Relaxed surfaces of BaSrZnTeO6 (R-3)

Miller indices refer to the conventional cell with roughly a = 5.7 Å, c = 28.3 Å. A slab's termination, or an adsorbate's site, needn't be the most stable one. Unless it was free, the lattice is the bulk crystal's, which may come from another functional.

A (01-12) slab (6 Ba, 36 O, 6 Sr, 6 Te and 6 Zn atoms), relaxed in r2SCAN+rVV10 with the first 22 atoms held:
60
Lattice="5.757 0 0 0 9.9707 0 0 0 29.4523" pbc="T T F"
Sr 0 9.335 12.151
Sr 2.879 5.62 12.601
O 0.412 6.096 12.923
O 4.169 0.862 13.538
Ba 0 3.266 13.531
O 1.494 0.807 13.692
O 2.785 3.26 13.653
Zn 2.879 8.952 13.779
O 4.649 8.075 14.049
Te 2.879 1.661 14.726
O 4.238 5.456 14.731
Te 0 6.647 14.726
O 1.519 7.837 14.721
O 1.108 5.219 15.404
Zn 2.879 4.341 15.674
O 2.972 0.062 15.799
O 4.263 2.515 15.761
Ba 0 0.057 15.922
O 1.588 2.461 15.914
O 5.345 7.198 16.529
Sr 2.879 7.673 16.852
Sr 0 3.958 17.301
O 3.221 7.447 8.33
Sr 5.696 7.503 8.574
O 1.213 2.436 8.849
Ba 2.812 4.772 8.776
O 5.688 5.027 8.895
O 4.297 2.552 8.973
Zn 0.034 0.787 9.232
O 1.383 9.313 9.418
O 4.276 9.582 9.727
Te 5.702 3.367 9.93
Te 2.901 8.25 10.037
O 1.675 6.802 10.372
O 4.35 7.212 10.833
O 1.354 4.124 11.017
Ba 2.854 1.707 11.131
O 5.74 1.763 11.094
O 4.433 4.232 11.14
Zn 0.021 5.889 11.068
O 2.543 8.975 11.796
O 3.214 4.319 17.656
Ba 2.903 1.616 18.322
O 1.324 9.061 18.313
O 0.017 1.56 18.359
Zn 5.736 7.405 18.384
O 4.403 9.17 18.435
O 1.407 6.081 18.62
O 4.082 6.491 19.08
Te 2.856 5.043 19.415
Te 0.055 9.927 19.522
O 1.481 3.711 19.725
O 4.374 3.98 20.034
Zn 5.723 2.536 20.22
O 1.46 0.771 20.48
O 4.544 0.887 20.603
O 0.069 8.266 20.558
Ba 2.945 8.521 20.676
Sr 0.061 5.79 20.879
O 2.536 5.846 21.123

A (11-20) slab (8 Ba, 48 O, 8 Sr, 8 Te and 8 Zn atoms), relaxed in r2SCAN+rVV10 with the first 32 atoms held:
80
Lattice="9.9715 0 0 3.3238 9.4004 0 0 0 27.2044" pbc="T T F"
O 8.455 1.121 11.751
O 8.192 5.85 12.069
Te 0 0 12.163
Sr 3.324 1.676 12.163
Zn 6.648 1.858 12.163
Ba 9.971 3.586 12.163
Te 6.648 4.7 12.163
Ba 3.324 5.814 12.163
Zn 6.648 7.543 12.163
Sr 9.971 7.724 12.163
O 5.103 3.55 12.257
O 4.84 8.28 12.575
O 12.181 8.28 13.27
O 7.501 3.55 13.453
O 5.957 5.85 13.547
O 7.908 8.28 13.522
O 0.402 1.121 13.682
O 2.353 3.55 13.657
O 10.78 5.85 13.751
O 6.1 1.121 13.934
O 3.469 1.121 14.63
O 3.206 5.85 14.947
Te 4.986 0 15.041
Sr 8.31 1.676 15.041
Zn 1.662 1.858 15.041
Ba 4.986 3.586 15.041
Te 1.662 4.7 15.041
Ba 8.31 5.814 15.041
Zn 11.633 7.543 15.041
Sr 4.986 7.724 15.041
O 10.089 3.55 15.135
O 9.826 8.28 15.453
O 2.557 3.466 7.897
O 0.668 0.434 8.031
Zn 1.864 1.759 8.037
O 10.847 5.871 8.1
O 3.659 0.846 8.741
O 6.345 1.332 8.656
Te 1.719 4.576 9.226
O 3.254 5.818 9.246
Sr 8.85 1.415 9.286
O 10.083 3.533 9.318
Ba 4.907 3.612 9.283
Ba 8.517 5.734 9.342
Zn 11.661 7.25 9.363
Sr 4.962 8.236 9.433
Te 5.21 0.094 9.472
O 9.872 8.159 9.514
O 7.371 8.106 10.223
O 2.605 3.572 10.611
O 12.772 8.295 10.62
O 7.322 3.565 10.746
O 10.928 5.75 10.703
O 5.82 5.862 10.847
O 1.094 1.015 11.015
O 5.358 0.805 11.181
O 12.923 8.595 16.023
O 7.216 8.386 16.19
O 2.489 3.538 16.357
O 7.353 3.651 16.502
O 10.959 5.835 16.458
O 5.509 1.106 16.584
O 5.705 5.828 16.593
O 0.939 1.295 16.981
O 8.409 1.242 17.69
Te 13.071 9.306 17.732
Sr 3.348 1.164 17.772
Zn 6.62 2.15 17.842
Ba 9.764 3.666 17.863
Ba 3.403 5.788 17.921
O 8.198 5.867 17.886
Sr 9.431 7.985 17.918
O 5.056 3.582 17.958
Te 6.59 4.825 17.979
O 11.936 8.069 18.549
O 4.651 8.555 18.464
O 7.434 3.529 19.104
Zn 6.446 7.641 19.167
O 7.642 8.966 19.173
O 5.753 5.935 19.308

A (01-12) slab (10 Ba, 60 O, 10 Sr, 10 Te and 10 Zn atoms), relaxed in r2SCAN+rVV10 with the first 36 atoms held:
100
Lattice="5.757 0 0 0 9.9707 0 0 0 38.8534" pbc="T T F"
O 1.108 5.219 15.404
Zn 2.879 4.341 15.674
O 2.972 0.062 15.799
O 4.263 2.515 15.761
Ba 0 0.057 15.922
O 1.588 2.461 15.914
O 5.345 7.198 16.529
Sr 2.879 7.673 16.852
Sr 0 3.958 17.301
O 3.29 4.434 17.623
Ba 2.879 1.604 18.231
O 1.29 9.17 18.239
O 5.663 1.598 18.354
O 4.373 9.116 18.392
Zn 0 7.29 18.479
O 1.771 6.413 18.749
Te 0 -0.001 19.427
O 1.359 3.794 19.432
Te 2.879 4.985 19.427
O 4.398 6.175 19.421
O 3.986 3.557 20.104
Zn 0 2.679 20.374
O 1.384 0.853 20.461
O 0.094 8.371 20.499
O 4.467 0.799 20.615
Ba 2.879 8.366 20.622
O 2.467 5.536 21.23
Sr 0 6.011 21.552
Sr 2.879 2.296 22.002
O 0.412 2.772 22.324
O 4.169 7.508 22.939
Ba 0 9.912 22.932
O 1.494 7.454 23.093
O 2.785 9.907 23.055
Zn 2.879 5.628 23.18
O 4.649 4.751 23.45
O 3.216 7.447 8.332
Sr 5.693 7.479 8.578
Ba 2.798 4.77 8.742
O 1.19 2.427 8.825
O 5.688 5.02 8.842
O 4.27 2.571 8.965
Zn 0.03 0.79 9.222
O 1.366 9.302 9.423
O 4.26 9.597 9.718
Te 5.689 3.383 9.901
Te 2.899 8.255 10.033
O 1.686 6.795 10.383
O 4.379 7.229 10.827
O 1.349 4.133 10.984
Ba 2.836 1.72 11.125
O 5.722 1.778 11.074
O 4.441 4.267 11.119
Zn 0.045 5.893 11.13
O 2.544 8.971 11.791
Sr 5.703 9.325 12.102
Sr 2.91 5.677 12.563
O 0.469 6.019 12.995
O 4.164 0.855 13.531
Ba 5.75 3.243 13.502
O 2.785 3.257 13.625
O 1.485 0.804 13.684
Zn 2.877 8.965 13.778
O 4.655 8.05 14.02
Te 2.876 1.664 14.714
O 4.233 5.458 14.731
Te 0.004 6.638 14.741
O 1.519 7.84 14.715
O 4.238 2.129 24.138
Te 5.753 3.332 24.112
O 1.524 4.511 24.123
Te 2.881 8.305 24.14
O 1.102 1.919 24.833
Zn 2.88 1.004 25.076
O 2.972 6.712 25.228
O 4.272 9.165 25.169
O 1.593 9.114 25.322
Ba 0.007 6.726 25.351
O 5.288 3.95 25.859
Sr 2.847 4.292 26.29
Sr 0.054 0.645 26.751
O 3.213 0.999 27.062
Zn 5.712 4.077 27.724
O 1.316 5.703 27.734
Ba 2.921 8.249 27.728
O 0.035 8.192 27.779
O 4.408 5.836 27.87
O 1.378 2.741 28.027
O 4.071 3.174 28.471
Te 2.858 1.714 28.82
Te 0.068 6.586 28.952
O 1.497 0.372 29.136
O 4.391 0.667 29.43
Zn 5.727 9.179 29.631
O 1.487 7.398 29.888
O 0.069 4.949 30.012
O 4.567 7.542 30.028
Ba 2.959 5.199 30.111
Sr 0.064 2.49 30.275
O 2.541 2.522 30.522
